Relaxed surfaces of Ti2ON2 (P1)

Miller indices refer to the conventional cell with roughly a = 8.2 Å, b = 8.2 Å, c = 8.2 Å, alpha = 109.5°, beta = 109.4°, gamma = 109.3°. A slab's termination, or an adsorbate's site, needn't be the most stable one. Unless it was free, the lattice is the bulk crystal's, which may come from another functional.

A (11-3) slab (64 N, 32 O and 64 Ti atoms), relaxed in r2SCAN with the first 74 atoms held:
160
Lattice="13.2915 0 0 -6.6098 11.5671 0 0 0 24.8597" pbc="T T F"
N 8.293 2.875 10.316
N 4.652 8.19 10.343
N -2.225 8.757 10.324
N 10.988 2.726 10.519
N 3.184 5.913 10.511
O -3.507 11.148 10.504
N 9.506 0.066 10.609
N 1.595 8.556 10.59
N -0.404 11.152 10.587
Ti 7.719 0.969 10.819
Ti 6.652 3.846 10.813
Ti 6.337 9.183 10.771
Ti 3.251 9.627 10.792
Ti -2.308 6.711 10.859
Ti -0.301 9.202 10.886
Ti 8.032 6.644 10.984
Ti 4.711 0.846 11.101
Ti 11.212 0.865 11.087
Ti 1.436 6.548 11.094
Ti 9.703 4.029 11.246
Ti 1.631 0.712 11.345
Ti 2.959 4.021 11.292
Ti 4.943 6.446 11.263
Ti -3.843 9.243 11.282
Ti -0.611 3.608 11.351
O -0.138 1.528 11.479
N 3.051 2.004 11.494
N 1.081 4.627 11.485
N 6.14 2.089 11.631
O -0.481 7.264 11.637
O 5.049 10.454 11.616
O 4.958 4.441 11.806
N -1.896 5.014 11.779
O -5.611 10.324 11.775
N -3.723 7.405 12.041
O 7.917 4.788 12.059
O 6.51 7.52 12.056
N 8.03 0.643 12.815
N 2.863 9.495 12.801
N -0.212 9.583 12.81
N 11.047 1.04 13.05
N 1.664 6.724 13.041
N 4.632 0.473 13.069
O 9.766 3.43 13.23
N 4.359 6.576 13.244
N -3.446 9.763 13.236
N 1.576 0.839 13.315
N -0.423 3.435 13.313
N 2.877 3.916 13.335
Ti 6.318 1.466 13.496
Ti 3.232 1.91 13.517
Ti 1.09 4.819 13.545
Ti 0.023 7.696 13.539
Ti -0.32 1.484 13.611
Ti 4.354 10.561 13.585
Ti 1.403 10.494 13.71
Ti -1.918 4.696 13.827
Ti 4.583 4.715 13.812
Ti -5.193 10.398 13.819
Ti 9.429 1.525 14.007
Ti -3.67 7.871 14.017
Ti 3.074 7.879 13.971
Ti -1.686 10.296 13.988
Ti 8.294 4.562 14.07
Ti 6.052 7.458 14.076
O 6.524 5.378 14.204
N 9.714 5.854 14.219
N 7.744 8.477 14.211
O 5.03 2.737 14.341
N -0.489 5.939 14.356
O 6.181 11.114 14.363
O 7.662 2.607 14.501
O -1.671 8.291 14.532
N 4.766 8.864 14.504
N -0.257 1.76 7.415
N 2.94 1.83 7.354
N 1.276 4.597 7.391
N -2.002 4.468 7.678
N 4.494 4.83 7.669
N -5.094 10.521 7.662
N 8.136 4.718 7.772
N 6.273 7.393 7.767
N -3.739 7.669 7.795
N 9.775 2 7.861
O 3.144 7.346 7.94
N -2.204 10.399 7.855
Ti 1.367 2.758 8.016
Ti 9.79 5.69 8.119
Ti 6.303 5.455 8.165
Ti 7.808 8.67 8.151
Ti 0.084 0.092 8.304
Ti 3.033 0.116 8.323
Ti 4.232 2.93 8.292
Ti -0.315 5.153 8.32
Ti 11.53 2.604 8.355
Ti 8.152 2.802 8.395
Ti 2.812 5.402 8.394
Ti 4.773 8.403 8.447
Ti -2.154 8.571 8.383
O -0.046 9.121 8.593
Ti 9.574 0.202 8.68
N 7.657 0.762 8.694
Ti 1.676 8.381 8.7
N 3.087 9.802 8.698
Ti -0.674 11.349 8.691
O 6.162 3.403 9.022
O -1.588 6.631 9.014
N 6.128 9.774 8.999
N 4.743 1.161 9.138
O 0.984 6.509 9.14
O 11.58 0.537 9.181
N 2.833 3.581 9.345
O 1.314 0.992 9.385
O -0.144 3.628 9.378
N 9.474 5.631 10.091
N 6.424 5.768 10.126
N 8.089 8.356 10.108
O 1.26 8.684 14.839
N 2.929 11.237 14.81
O -0.107 11.391 14.83
N -0.226 1.827 15.54
N 2.871 1.881 15.568
N 1.342 4.495 15.589
N -2.033 4.338 15.806
N 4.439 4.901 15.768
N -4.948 10.55 15.755
N 9.767 2.076 15.942
O 3.162 7.289 15.865
N -2.255 10.371 15.954
N 8.331 4.724 16.102
Ti 6.295 5.28 16.134
Ti 9.913 5.781 16.119
N 6.189 7.208 16.144
N -3.787 7.844 16.206
Ti 7.725 8.698 16.156
Ti -0.413 5.289 16.326
Ti 7.935 2.538 16.396
Ti -1.89 8.527 16.369
Ti 4.699 8.694 16.442
Ti 6.717 11.465 16.363
Ti 4.384 2.909 16.473
Ti 3.061 0.322 16.559
Ti 11.708 2.454 16.585
Ti 2.625 5.378 16.584
Ti 9.616 0.132 16.682
Ti 1.418 2.779 16.74
Ti 1.622 8.41 16.716
Ti -0.557 11.306 16.706
O -1.575 6.665 16.945
O 6.265 3.464 16.98
N 6.158 9.743 16.972
N 7.792 0.751 17.073
O -0.138 9.312 17.111
N 3.021 9.589 17.115
N 4.775 1.032 17.218
O 11.413 0.677 17.289
O 1.26 6.583 17.295
O 1.404 0.878 17.478
O -0.264 3.57 17.5
N 2.912 3.693 17.52

A (11-3) slab (64 N, 32 O and 64 Ti atoms), relaxed in r2SCAN with the first 80 atoms held:
160
Lattice="13.2915 0 0 -6.6098 11.5671 0 0 0 24.8597" pbc="T T F"
N 2.94 1.83 6.104
N 1.276 4.597 6.141
N -0.257 1.76 6.165
N -2.002 4.468 6.428
N 4.494 4.83 6.419
N -5.094 10.521 6.412
N 8.136 4.718 6.522
N 6.273 7.393 6.517
N -3.739 7.669 6.545
N 9.775 2 6.611
N -2.204 10.399 6.605
O 3.144 7.346 6.69
Ti 1.367 2.758 6.766
Ti 6.303 5.455 6.915
Ti 9.79 5.69 6.869
Ti 7.808 8.67 6.901
Ti 4.232 2.93 7.042
Ti 0.084 0.092 7.054
Ti 3.033 0.116 7.073
Ti 11.53 2.604 7.105
Ti 8.152 2.802 7.145
Ti -0.315 5.153 7.07
Ti 2.812 5.402 7.144
Ti -2.154 8.571 7.133
Ti 4.773 8.403 7.197
O -0.046 9.121 7.343
Ti 9.574 0.202 7.43
N 7.657 0.762 7.444
N 3.087 9.802 7.448
Ti -0.674 11.349 7.441
Ti 1.676 8.381 7.45
N 6.128 9.774 7.749
O 6.162 3.403 7.772
O -1.588 6.631 7.764
O 11.58 0.537 7.931
N 4.743 1.161 7.888
O 0.984 6.509 7.89
O 1.314 0.992 8.135
O -0.144 3.628 8.128
N 2.833 3.581 8.095
N 9.474 5.631 8.841
N 6.424 5.768 8.876
N 8.089 8.356 8.858
N 8.293 2.875 9.066
N 4.652 8.19 9.093
N -2.225 8.757 9.074
N 10.988 2.726 9.269
N 3.184 5.913 9.261
N 1.595 8.556 9.34
O -3.507 11.148 9.254
N -0.404 11.152 9.337
N 9.506 0.066 9.359
Ti 6.337 9.183 9.521
Ti 3.251 9.627 9.542
Ti 7.719 0.969 9.569
Ti 6.652 3.846 9.563
Ti -2.308 6.711 9.609
Ti -0.301 9.202 9.636
Ti 8.032 6.644 9.734
Ti 11.212 0.865 9.837
Ti 1.436 6.548 9.844
Ti 4.711 0.846 9.851
Ti 2.959 4.021 10.042
Ti 9.703 4.029 9.996
Ti 4.943 6.446 10.013
Ti -3.843 9.243 10.032
Ti 1.631 0.712 10.095
Ti -0.611 3.608 10.101
O -0.138 1.528 10.229
N 3.051 2.004 10.244
N 1.081 4.627 10.235
N 6.14 2.089 10.381
O -0.481 7.264 10.387
O 5.049 10.454 10.366
N -1.896 5.014 10.529
O -5.611 10.324 10.525
O 4.958 4.441 10.556
O 7.917 4.788 10.809
N -3.723 7.405 10.791
O 6.51 7.52 10.806
N 8.04 0.644 11.574
N 2.878 9.499 11.554
N -0.214 9.574 11.573
N 1.668 6.726 11.836
N 4.627 0.48 11.877
N 11.066 1.02 11.857
O 9.75 3.427 12.006
N 4.385 6.577 12.01
N -3.45 9.751 11.99
N 1.601 0.838 12.109
N -0.415 3.423 12.089
N 2.848 3.915 12.121
Ti 6.277 1.487 12.211
Ti 3.236 1.932 12.269
Ti 1.075 4.8 12.3
Ti 0.033 7.626 12.26
Ti 4.4 10.585 12.311
Ti -0.301 1.463 12.367
Ti 1.408 10.484 12.404
Ti 4.539 4.624 12.543
Ti -1.838 4.685 12.564
Ti -5.221 10.478 12.565
Ti 3.08 7.834 12.717
Ti -3.698 7.929 12.658
Ti -1.706 10.334 12.732
Ti 9.462 1.505 12.793
Ti 8.381 4.551 12.794
Ti 6.012 7.411 12.777
O 5.075 2.783 12.983
O 6.568 5.356 12.983
N 9.736 5.889 12.999
N 7.73 8.444 12.996
N -0.492 5.934 13.089
O 6.204 11.07 13.066
O 7.636 2.581 13.303
O -1.705 8.247 13.293
N 4.809 8.863 13.271
O 1.256 8.67 13.574
N 2.948 11.225 13.55
O -0.098 11.397 13.567
N -0.211 1.799 14.279
N 2.911 1.919 14.317
N 1.336 4.485 14.339
N -2.003 4.322 14.542
N 4.424 4.862 14.501
N -4.94 10.569 14.486
O 3.167 7.269 14.589
N 9.788 2.07 14.688
N -2.251 10.387 14.669
N 8.366 4.71 14.863
Ti 6.327 5.27 14.865
Ti 9.922 5.805 14.864
N 6.173 7.183 14.922
Ti 7.724 8.665 14.895
N -3.793 7.861 15.033
Ti -0.42 5.256 15.115
Ti -1.93 8.515 15.1
Ti -6.537 11.449 15.144
Ti 7.946 2.545 15.151
Ti 4.722 8.672 15.184
Ti 3.1 0.329 15.298
Ti 11.71 2.431 15.33
Ti 4.38 2.94 15.305
Ti 2.63 5.382 15.325
Ti 9.619 0.1 15.433
Ti 1.609 8.418 15.445
Ti -0.531 11.296 15.435
Ti 1.429 2.771 15.497
O 6.269 3.469 15.744
O -1.558 6.656 15.683
N 6.169 9.743 15.719
N 7.81 0.738 15.822
O -0.136 9.329 15.845
N 3.02 9.581 15.847
O 11.418 0.674 16.046
N 4.784 1.024 15.976
O 1.276 6.587 16.039
O 1.432 0.886 16.232
O -0.257 3.556 16.257
N 2.904 3.701 16.304

A (11-3) slab with CO added as an adsorbate (1 C, 64 N, 33 O and 64 Ti atoms), relaxed in r2SCAN with the first 80 atoms held:
162
Lattice="13.2915 0 0 -6.6098 11.5671 0 0 0 24.8597" pbc="T T F"
O 1.404 0.878 6.131
O -0.264 3.57 6.109
N 2.912 3.693 6.089
O 11.413 0.677 6.321
O 1.26 6.583 6.315
N 4.775 1.032 6.392
N 7.792 0.751 6.537
O -0.138 9.312 6.499
N 3.021 9.589 6.495
O 6.265 3.464 6.63
N 6.158 9.743 6.638
O -1.575 6.665 6.665
Ti 9.616 0.132 6.928
Ti 1.418 2.779 6.87
Ti 1.622 8.41 6.893
Ti -0.557 11.306 6.903
Ti 11.708 2.454 7.025
Ti 2.625 5.378 7.026
Ti 3.061 0.322 7.05
Ti 4.384 2.909 7.136
Ti 7.935 2.538 7.213
Ti -1.89 8.527 7.241
Ti 4.699 8.694 7.167
Ti 6.717 11.465 7.247
Ti -0.413 5.289 7.283
N -3.787 7.844 7.404
N 8.331 4.724 7.508
Ti 6.295 5.28 7.475
Ti 9.913 5.781 7.491
N 6.189 7.208 7.465
Ti 7.725 8.698 7.453
N 9.767 2.076 7.668
O 3.162 7.289 7.745
N -2.255 10.371 7.656
N -2.033 4.338 7.804
N 4.439 4.901 7.841
N -4.948 10.55 7.855
N 2.871 1.881 8.042
N 1.342 4.495 8.021
N -0.226 1.827 8.07
O 1.26 8.684 8.771
N 2.929 11.237 8.8
O -0.107 11.391 8.779
O 7.662 2.607 9.109
O -1.671 8.291 9.078
N 4.766 8.864 9.105
O 6.181 11.114 9.247
O 5.03 2.737 9.268
N -0.489 5.939 9.253
O 6.524 5.378 9.405
N 9.714 5.854 9.39
N 7.744 8.477 9.399
Ti 8.294 4.562 9.539
Ti 6.052 7.458 9.534
Ti 9.429 1.525 9.603
Ti -3.67 7.871 9.592
Ti 3.074 7.879 9.638
Ti -1.686 10.296 9.622
Ti -1.918 4.696 9.783
Ti 4.583 4.715 9.797
Ti -5.193 10.398 9.79
Ti 1.403 10.494 9.9
Ti -0.32 1.484 9.999
Ti 4.354 10.561 10.025
Ti 6.318 1.466 10.114
Ti 3.232 1.91 10.093
Ti 1.09 4.819 10.065
Ti 0.023 7.696 10.071
N 1.576 0.839 10.295
N -0.423 3.435 10.297
N 2.877 3.916 10.275
O 9.766 3.43 10.38
N 4.359 6.576 10.366
N -3.446 9.763 10.373
N 4.632 0.473 10.541
N 11.047 1.04 10.56
N 1.664 6.724 10.569
N 8.03 0.643 10.795
N 2.863 9.495 10.809
N -0.212 9.583 10.799
O 7.913 4.793 11.51
N -3.722 7.401 11.533
O 6.507 7.507 11.507
O 4.964 4.441 11.801
N -1.892 5.019 11.827
O -5.617 10.321 11.839
O -0.504 7.289 11.938
N 6.153 2.075 11.962
O 5.022 10.434 11.963
O -0.135 1.525 12.134
N 3.072 2.012 12.114
N 1.071 4.645 12.13
Ti 1.663 0.716 12.242
Ti -0.61 3.603 12.247
Ti 4.933 6.418 12.33
Ti -3.868 9.247 12.306
Ti 9.712 4.019 12.352
Ti 2.949 4.052 12.351
Ti 4.664 0.841 12.517
Ti 11.28 0.951 12.572
Ti 1.462 6.522 12.551
Ti 7.995 6.612 12.573
Ti -2.31 6.703 12.746
Ti -0.313 9.167 12.689
Ti 7.672 0.976 12.777
Ti 6.622 3.827 12.83
Ti 3.295 9.694 12.789
Ti 6.349 9.245 12.908
N 9.486 0.096 13.02
N 1.605 8.623 13.038
O -3.489 11.15 13.005
N -0.39 11.112 13.027
N 10.978 2.736 13.075
N 3.192 5.943 13.058
N 8.307 2.86 13.293
N 4.652 8.2 13.291
N -2.249 8.78 13.296
N 9.472 5.631 13.521
N 6.427 5.743 13.501
N 8.028 8.325 13.509
O 1.32 0.949 14.259
O -0.131 3.599 14.26
N 2.831 3.612 14.287
O 11.647 0.555 14.459
N 4.741 1.109 14.517
O 0.983 6.524 14.488
O 6.14 3.369 14.623
O -1.571 6.656 14.644
N 6.183 9.795 14.724
Ti 9.567 0.194 14.916
Ti 1.664 8.453 14.903
Ti -0.585 11.273 14.908
N 7.598 0.736 14.972
N 3.113 9.825 14.982
Ti 3.056 0.331 15.084
O -0.1 9.218 15.095
Ti 8.138 2.792 15.207
Ti 2.797 5.433 15.229
Ti 4.721 8.421 15.156
Ti -2.193 8.456 15.183
Ti 11.518 2.595 15.263
Ti 4.247 2.983 15.337
Ti -0.317 5.152 15.286
Ti 0.106 0.101 15.415
Ti 6.304 5.432 15.438
Ti 7.739 8.542 15.424
Ti 9.767 5.652 15.47
Ti 1.358 2.803 15.608
O 3.132 7.36 15.649
N 9.771 1.997 15.729
N 8.124 4.691 15.838
N 6.269 7.363 15.823
N -3.77 7.618 15.781
N -2.002 4.449 15.913
N -2.546 10.352 15.901
N 4.476 4.847 15.96
N -4.892 10.487 16.079
N -0.241 1.735 16.243
N 2.934 1.871 16.238
N 1.263 4.612 16.241
C -3.68 10.233 16.799
O -3.6 9.972 17.973

A (11-3) slab with CO added as an adsorbate (1 C, 64 N, 33 O and 64 Ti atoms), relaxed in r2SCAN with the first 80 atoms held:
162
Lattice="13.2915 0 0 -6.6098 11.5671 0 0 0 24.8597" pbc="T T F"
O 1.404 0.878 6.131
O -0.264 3.57 6.109
N 2.912 3.693 6.089
O 11.413 0.677 6.321
O 1.26 6.583 6.315
N 4.775 1.032 6.392
N 7.792 0.751 6.537
O -0.138 9.312 6.499
N 3.021 9.589 6.495
O 6.265 3.464 6.63
N 6.158 9.743 6.638
O -1.575 6.665 6.665
Ti 9.616 0.132 6.928
Ti 1.418 2.779 6.87
Ti 1.622 8.41 6.893
Ti -0.557 11.306 6.903
Ti 11.708 2.454 7.025
Ti 2.625 5.378 7.026
Ti 3.061 0.322 7.05
Ti 4.384 2.909 7.136
Ti 7.935 2.538 7.213
Ti -1.89 8.527 7.241
Ti 4.699 8.694 7.167
Ti 6.717 11.465 7.247
Ti -0.413 5.289 7.283
N -3.787 7.844 7.404
N 8.331 4.724 7.508
Ti 6.295 5.28 7.475
Ti 9.913 5.781 7.491
N 6.189 7.208 7.465
Ti 7.725 8.698 7.453
N 9.767 2.076 7.668
O 3.162 7.289 7.745
N -2.255 10.371 7.656
N -2.033 4.338 7.804
N 4.439 4.901 7.841
N -4.948 10.55 7.855
N 2.871 1.881 8.042
N 1.342 4.495 8.021
N -0.226 1.827 8.07
O 1.26 8.684 8.771
N 2.929 11.237 8.8
O -0.107 11.391 8.779
O 7.662 2.607 9.109
O -1.671 8.291 9.078
N 4.766 8.864 9.105
O 6.181 11.114 9.247
O 5.03 2.737 9.268
N -0.489 5.939 9.253
O 6.524 5.378 9.405
N 9.714 5.854 9.39
N 7.744 8.477 9.399
Ti 8.294 4.562 9.539
Ti 6.052 7.458 9.534
Ti 9.429 1.525 9.603
Ti -3.67 7.871 9.592
Ti 3.074 7.879 9.638
Ti -1.686 10.296 9.622
Ti -1.918 4.696 9.783
Ti 4.583 4.715 9.797
Ti -5.193 10.398 9.79
Ti 1.403 10.494 9.9
Ti -0.32 1.484 9.999
Ti 4.354 10.561 10.025
Ti 6.318 1.466 10.114
Ti 3.232 1.91 10.093
Ti 1.09 4.819 10.065
Ti 0.023 7.696 10.071
N 1.576 0.839 10.295
N -0.423 3.435 10.297
N 2.877 3.916 10.275
O 9.766 3.43 10.38
N 4.359 6.576 10.366
N -3.446 9.763 10.373
N 4.632 0.473 10.541
N 11.047 1.04 10.56
N 1.664 6.724 10.569
N 8.03 0.643 10.795
N 2.863 9.495 10.809
N -0.212 9.583 10.799
O 7.914 4.796 11.51
N -3.732 7.4 11.532
O 6.503 7.516 11.512
O 4.962 4.439 11.799
N -1.893 5.025 11.83
O -5.61 10.324 11.843
O -0.497 7.283 11.938
N 6.152 2.08 11.957
O 5.022 10.444 11.964
N 3.06 2.007 12.116
N 1.075 4.643 12.127
O -0.132 1.522 12.157
Ti 1.658 0.708 12.26
Ti -0.614 3.615 12.251
Ti 4.931 6.413 12.329
Ti -3.853 9.243 12.306
Ti 2.944 4.046 12.356
Ti 9.709 4.036 12.352
Ti 4.652 0.841 12.508
Ti 11.256 0.964 12.54
Ti 1.467 6.52 12.545
Ti 8.005 6.63 12.571
Ti -0.31 9.159 12.681
Ti 7.664 0.987 12.777
Ti 6.621 3.836 12.825
Ti -2.3 6.715 12.78
Ti 3.296 9.707 12.78
Ti 6.36 9.24 12.901
N 9.478 0.108 13.018
N 1.618 8.616 13.025
O -3.477 11.145 13.027
N -0.403 11.111 13.012
N 10.972 2.746 13.074
N 3.194 5.932 13.064
N 8.306 2.871 13.291
N 4.639 8.205 13.279
N -2.238 8.774 13.272
N 9.469 5.644 13.531
N 6.421 5.741 13.497
N 8.033 8.324 13.523
O 1.329 0.82 14.327
O -0.138 3.633 14.261
N 2.811 3.597 14.301
O 11.63 0.563 14.444
N 4.733 1.164 14.493
O 0.984 6.52 14.485
O 6.152 3.383 14.634
O -1.588 6.669 14.651
N 6.189 9.772 14.715
Ti 9.508 0.209 14.923
Ti 1.676 8.438 14.886
Ti -0.602 11.236 14.883
N 7.605 0.755 14.965
N 3.127 9.829 14.976
Ti 4.696 8.445 15.128
O -0.061 9.192 15.074
Ti 3.206 0.272 15.152
Ti 8.137 2.813 15.201
Ti 2.803 5.429 15.233
Ti -2.201 8.568 15.207
Ti 11.487 2.66 15.259
Ti -0.316 5.173 15.295
Ti -0.05 0.205 15.377
Ti 4.24 2.972 15.353
Ti 6.305 5.405 15.425
Ti 9.768 5.708 15.478
Ti 7.678 8.493 15.452
Ti 1.387 2.81 15.63
O 3.141 7.353 15.649
N 9.768 2.007 15.728
N -2.32 10.42 15.714
N 8.131 4.714 15.842
N 6.27 7.347 15.83
N -3.78 7.68 15.832
N -2.014 4.479 15.926
N 4.476 4.848 15.96
N -0.279 1.802 16.248
N 2.954 1.875 16.287
N 1.269 4.617 16.254
N -5.32 10.48 16.523
C -4.841 10.55 17.649
O -4.389 10.596 18.716

A (111) slab (48 N, 24 O and 48 Ti atoms), relaxed in RPBE with the first 40 atoms held:
120
Lattice="13.4548 0 0 6.6908 11.7061 0 0 0 22.2681" pbc="T T F"
N 11.404 6.807 10.125
O 9.85 9.539 10.14
N 12.983 9.465 10.114
N 4.393 0.656 10.368
N 8.313 6.435 10.391
N 14.836 6.985 10.372
N 1.668 0.816 10.581
N 6.479 3.973 10.633
N 9.588 4.005 10.551
N 16.331 9.282 10.569
N 3.205 3.495 10.653
N 4.431 6.625 10.671
Ti 16.254 5.544 10.804
Ti 4.998 2.606 10.908
Ti 6.389 5.939 10.9
Ti 13.102 6.063 10.934
Ti 8.368 8.348 10.934
Ti 12.788 11.266 10.941
Ti 14.902 2.736 11.059
Ti 11.486 8.541 11.139
Ti 8.112 2.81 11.209
Ti 18.053 8.549 11.176
Ti 0.018 0.014 11.345
Ti 11.083 2.904 11.301
Ti 9.984 5.891 11.356
Ti 14.521 8.783 11.363
Ti 9.786 11.233 11.379
Ti 16.409 11.189 11.352
N 9.659 1.537 11.572
O 12.945 1.966 11.578
O 18.439 10.566 11.586
O 6.565 1.487 11.67
O 14.469 4.709 11.671
O 6.574 7.955 11.658
O 7.98 10.218 11.818
O 11.796 4.826 11.856
N 14.511 10.807 11.863
N 9.798 7.777 12.122
N 11.494 10.403 12.141
N 12.928 7.628 12.155
N 13.018 1.736 7.434
O 9.806 1.698 7.456
N 18.198 10.639 7.456
N 14.951 10.409 7.646
N 11.215 4.611 7.684
N 8.112 10.732 7.712
N 9.877 7.486 7.78
N 13.144 7.798 7.771
N 11.23 10.49 7.813
N 2.967 1.53 7.9
N 8.321 4.752 7.904
N 16.345 7.841 7.9
Ti 9.549 9.514 8.146
Ti 13.117 9.734 8.14
Ti 11.489 0.768 8.156
Ti 11.622 6.533 8.165
Ti 8.465 0.493 8.345
Ti 12.727 3.431 8.336
Ti 4.573 0.659 8.428
Ti 9.823 3.521 8.439
Ti 8.292 6.603 8.404
Ti 16.685 9.744 8.432
Ti 6.357 10.064 8.376
Ti 1.127 0.937 8.454
Ti 14.801 6.837 8.451
O 5.153 2.815 8.583
O 6.093 5.946 8.611
Ti 2.928 3.346 8.705
Ti 6.775 3.856 8.712
Ti 4.337 6.817 8.693
N 16.383 5.369 8.755
O 6.571 0.175 8.982
O 13.303 5.4 9.019
O 7.72 8.529 9.014
O 7.94 2.401 9.119
N 14.556 3.042 9.162
O 5.103 8.688 9.211
N 11.487 2.561 9.466
N 16.527 11.642 9.463
N 19.627 11.586 9.494
N 6.235 5.625 12.847
N 4.742 2.923 12.857
O 16.575 5.585 12.888
N 1.587 2.537 13.148
N 8.137 3.072 13.131
N 17.838 8.481 13.138
N 2.816 0.082 13.291
N 9.635 5.338 13.264
N 15.145 8.667 13.308
Ti 9.508 1.633 13.49
Ti 13.111 2.068 13.491
Ti 18.422 10.383 13.5
N 13.203 0.183 13.562
N 11.094 2.735 13.611
N 16.676 11.217 13.599
Ti 14.72 10.63 13.745
Ti 6.457 2.182 13.83
Ti 15.071 4.35 13.827
Ti 11.46 4.788 13.758
Ti 8.151 10.356 13.8
Ti 3.433 2.044 13.925
Ti 7.672 4.969 13.919
Ti 6.076 7.43 13.887
Ti 16.543 7.141 13.951
Ti 9.688 7.241 14.042
Ti 13.566 7.886 14.003
Ti 11.033 10.761 13.992
Ti 4.756 4.65 14.2
O 7.761 0.766 14.357
O 13.256 4.039 14.371
O 6.544 9.382 14.359
N 9.66 9.438 14.461
O 13.074 9.68 14.52
O 4.899 0.864 14.62
O 11.515 6.546 14.568
N 7.909 6.809 14.616
O 14.781 6.533 14.662
N 3.12 3.71 14.883
N 6.34 3.799 14.891
N 4.657 6.563 14.895

A (111) slab with H added as an adsorbate (1 H, 48 N, 24 O and 48 Ti atoms), relaxed in RPBE with the first 68 atoms held:
121
Lattice="13.4548 0 0 6.6908 11.7061 0 0 0 22.2681" pbc="T T F"
N 3.12 3.71 6.135
N 6.34 3.799 6.127
N 4.657 6.563 6.123
O 4.899 0.864 6.398
O 14.781 6.533 6.356
N 7.909 6.809 6.402
O 11.515 6.546 6.45
O 13.074 9.68 6.498
O 13.256 4.039 6.647
N 9.66 9.438 6.557
O 7.761 0.766 6.661
O 6.544 9.382 6.659
Ti 4.756 4.65 6.818
Ti 9.688 7.241 6.977
Ti 13.566 7.886 7.015
Ti 11.033 10.761 7.026
Ti 3.433 2.044 7.093
Ti 7.672 4.969 7.099
Ti 16.543 7.141 7.067
Ti 6.076 7.43 7.131
Ti 6.457 2.182 7.188
Ti 15.071 4.35 7.191
Ti 8.151 10.356 7.218
Ti 11.46 4.788 7.26
Ti 14.72 10.63 7.273
N 11.094 2.735 7.407
N 16.676 11.217 7.42
N 13.203 0.183 7.456
Ti 9.508 1.633 7.528
Ti 13.111 2.068 7.527
Ti 18.422 10.383 7.518
N 2.816 0.082 7.727
N 15.145 8.667 7.71
N 9.635 5.338 7.754
N 1.587 2.537 7.87
N 8.137 3.072 7.887
N 17.838 8.481 7.88
O 16.575 5.585 8.13
N 4.742 2.923 8.161
N 6.235 5.625 8.171
N 12.928 7.628 8.864
N 9.798 7.777 8.896
N 11.494 10.403 8.877
O 11.796 4.826 9.162
O 7.98 10.218 9.2
N 14.511 10.807 9.155
O 6.565 1.487 9.348
O 14.469 4.709 9.347
N 9.659 1.537 9.446
O 12.945 1.966 9.441
O 6.574 7.955 9.36
O 18.439 10.566 9.432
Ti 9.786 11.233 9.639
Ti 0.018 0.014 9.673
Ti 11.083 2.904 9.717
Ti 9.984 5.891 9.662
Ti 14.521 8.783 9.655
Ti 16.409 11.189 9.666
Ti 8.112 2.81 9.809
Ti 18.053 8.549 9.842
Ti 11.486 8.541 9.879
Ti 14.902 2.736 9.96
Ti 4.998 2.606 10.11
Ti 6.389 5.939 10.118
Ti 13.102 6.063 10.084
Ti 8.368 8.348 10.084
Ti 12.788 11.266 10.077
Ti 16.254 5.544 10.214
N 1.673 0.828 10.368
N 3.248 3.475 10.396
N 6.458 4.013 10.44
N 9.578 4.005 10.427
N 4.419 6.591 10.37
N 16.335 9.263 10.382
N 4.374 0.68 10.634
N 8.309 6.392 10.639
N 14.868 6.993 10.614
N 11.38 6.823 10.866
N 12.985 9.444 10.88
O 9.879 9.556 10.878
N 11.478 2.56 11.567
N 16.522 11.632 11.56
N 19.686 11.586 11.576
O 5.099 8.717 11.818
O 7.924 2.391 11.916
N 14.551 3.012 11.861
O 13.296 5.401 11.991
O 7.767 8.593 11.967
O 6.545 0.164 12.05
Ti 3.012 3.348 12.314
Ti 6.77 3.833 12.331
N 16.366 5.342 12.311
Ti 4.326 6.79 12.337
Ti 1.093 1.092 12.467
O 5.1 2.825 12.505
O 6.12 6.035 12.496
Ti 14.803 6.842 12.546
Ti 4.55 0.617 12.576
Ti 9.821 3.51 12.555
Ti 8.23 6.566 12.596
Ti 16.684 9.741 12.552
Ti 8.461 0.48 12.676
Ti 12.712 3.46 12.687
Ti 6.293 10.055 12.7
Ti 11.629 6.529 12.817
Ti 11.492 0.798 12.869
Ti 9.583 9.384 12.866
Ti 13.112 9.726 12.851
N 2.906 1.464 13.101
N 8.32 4.745 13.105
N 16.337 7.847 13.092
N 9.866 7.481 13.232
N 13.138 7.79 13.229
N 11.21 10.459 13.198
N 11.196 4.621 13.318
N 14.944 10.389 13.35
O 9.802 1.695 13.564
N 12.998 1.773 13.604
N 8.064 10.526 13.601
N 18.173 10.648 13.577
H 8.22 11.001 14.499
